Relaxed structures: Pm-3m FeRh(110) on Pnma NiSi(001)

4 cells of FeRh(110) on 3 of NiSi(001), with [001] along [1-10]; the film is strained by +4.8% and −3.4% in the plane and −0.8% along its normal. The learned potential PET-MAD placed the film on the substrate, for up to three pairs of terminations. DFT then relaxed up to 6 Å on each side of the interface, with the rest of the substrate held and the rest of the film rigid, and the same atoms of each slab alone.

The interface (24 Fe, 30 Ni, 24 Rh and 30 Si atoms), relaxed in r2SCAN+rVV10:
108
Lattice="3.3285 5.109 0 -6.657 5.109 0 0 0 38.4" pbc="T T F"
Si -0.831 0.936 6.753
Si -4.159 6.045 6.753
Si -0.831 6.045 6.753
Ni -2.497 2.421 7.17
Ni 0.832 2.421 7.17
Ni -2.497 7.53 7.17
Ni -5.824 5.022 7.833
Ni -2.496 5.022 7.833
Ni 0.833 5.022 7.833
Si -4.161 3.463 8.308
Si -0.832 3.463 8.308
Si -4.161 8.572 8.308
Si 0.832 1.612 9.325
Si -2.496 6.721 9.325
Si 0.832 6.721 9.325
Ni -4.161 5.133 9.88
Ni -0.832 5.133 9.88
Ni 2.496 5.133 9.88
Ni -0.832 2.599 10.541
Ni -4.161 7.708 10.541
Ni -0.832 7.708 10.541
Si -2.496 4.193 11.137
Si 0.833 4.193 11.137
Si -2.496 9.302 11.137
Si -0.832 0.914 12.052
Si -4.161 6.023 12.052
Si -0.832 6.023 12.052
Ni -2.496 2.513 12.641
Ni 0.832 2.513 12.641
Ni -2.496 7.622 12.641
Ni -5.825 5.068 13.323
Ni -2.496 5.068 13.323
Ni 0.832 5.068 13.323
Si -4.161 3.469 13.912
Si -0.832 3.469 13.912
Si -4.161 8.578 13.912
Si 0.836 1.631 14.846
Si -2.501 6.742 14.819
Si 0.835 6.749 14.857
Ni -4.153 5.142 15.413
Ni -0.822 5.14 15.425
Ni 2.477 5.146 15.475
Ni -0.801 2.562 16.123
Ni -4.142 7.713 16.089
Ni -0.881 7.71 16.083
Si -2.483 4.144 16.685
Si -2.498 9.333 16.742
Si 0.818 4.184 16.754
Si -4.053 5.973 17.59
Si -0.988 6.1 17.629
Si -0.833 0.958 17.787
Ni -2.567 2.441 18.129
Ni 1.057 2.505 18.261
Ni -2.71 7.675 18.298
Ni -2.434 4.965 18.877
Ni -5.659 5.137 18.884
Ni 0.554 5.073 18.882
Si -0.831 3.234 19.29
Si 2.459 3.949 19.321
Si -4.206 3.372 19.375
Fe 0.655 6.99 20.783
Fe -4.374 7.033 20.867
Fe -1.012 4.684 21.149
Rh -1.878 7.126 21.122
Rh -0.171 1.975 21.184
Fe -2.701 9.65 21.205
Rh 1.469 4.541 21.313
Rh -3.547 4.604 21.252
Fe 0.593 3.249 23.248
Rh -1.889 3.259 23.177
Rh -5.174 5.862 23.243
Rh -0.192 5.905 23.205
Rh -3.553 8.343 23.245
Fe -1.057 8.375 23.234
Fe -2.676 5.855 23.252
Fe 2.307 5.866 23.253
Rh -0.209 2.01 25.341
Rh -3.535 4.556 25.316
Fe -1.041 4.56 25.284
Rh 1.452 4.57 25.317
Fe -4.368 7.115 25.336
Rh -1.866 7.115 25.338
Fe 0.629 7.128 25.315
Fe -2.706 9.669 25.304
Rh -1.873 3.287 27.416
Fe 0.623 3.287 27.416
Rh -5.202 5.841 27.416
Fe -2.705 5.841 27.416
Rh -0.209 5.841 27.416
Fe 2.287 5.841 27.416
Rh -3.538 8.395 27.416
Fe -1.041 8.396 27.416
Rh -0.209 2.009 29.51
Rh -3.538 4.564 29.51
Fe -1.041 4.564 29.51
Rh 1.455 4.564 29.51
Fe -4.37 7.118 29.51
Rh -1.873 7.118 29.51
Fe 0.623 7.118 29.51
Fe -2.705 9.673 29.51
Rh -1.873 3.287 31.604
Fe 0.623 3.287 31.604
Rh -5.202 5.841 31.604
Fe -2.705 5.841 31.604
Rh -0.209 5.841 31.604
Fe 2.287 5.841 31.604
Rh -3.538 8.395 31.604
Fe -1.041 8.396 31.604

The strained slab of Pm-3m FeRh(110) alone (24 Fe and 24 Rh atoms), relaxed in r2SCAN+rVV10:
48
Lattice="3.3285 5.109 0 -6.657 5.109 0 0 0 24" pbc="T T F"
Fe -2.723 2.124 6.711
Fe -6.052 4.678 6.712
Fe -1.059 4.678 6.712
Fe -4.387 7.233 6.711
Rh -0.228 2.122 6.882
Rh -3.557 4.678 6.881
Rh 1.436 4.678 6.881
Rh -1.892 7.231 6.882
Fe -1.056 0.843 8.84
Fe -4.386 3.4 8.84
Fe 0.607 3.4 8.84
Fe -2.72 5.952 8.84
Rh -1.889 3.398 8.861
Rh -5.217 5.954 8.861
Rh -0.224 5.954 8.861
Rh -3.553 8.507 8.861
Fe -2.719 2.12 10.954
Rh -0.223 2.122 10.955
Fe -6.05 4.677 10.954
Rh -3.553 4.675 10.955
Fe -1.057 4.677 10.954
Rh 1.44 4.675 10.955
Fe -4.383 7.229 10.954
Rh -1.887 7.231 10.955
Fe -1.056 0.844 13.047
Fe -4.384 3.398 13.047
Rh -1.888 3.398 13.047
Fe 0.609 3.398 13.047
Rh -5.216 5.953 13.047
Fe -2.72 5.953 13.047
Rh -0.223 5.953 13.047
Rh -3.552 8.507 13.047
Fe -2.72 2.121 15.141
Rh -0.223 2.121 15.141
Fe -6.048 4.676 15.141
Rh -3.552 4.676 15.141
Fe -1.056 4.676 15.141
Rh 1.441 4.676 15.141
Fe -4.384 7.23 15.141
Rh -1.888 7.23 15.141
Fe -1.056 0.844 17.234
Fe -4.384 3.398 17.234
Rh -1.888 3.398 17.234
Fe 0.609 3.398 17.234
Rh -5.216 5.953 17.234
Fe -2.72 5.953 17.234
Rh -0.223 5.953 17.234
Rh -3.552 8.507 17.234
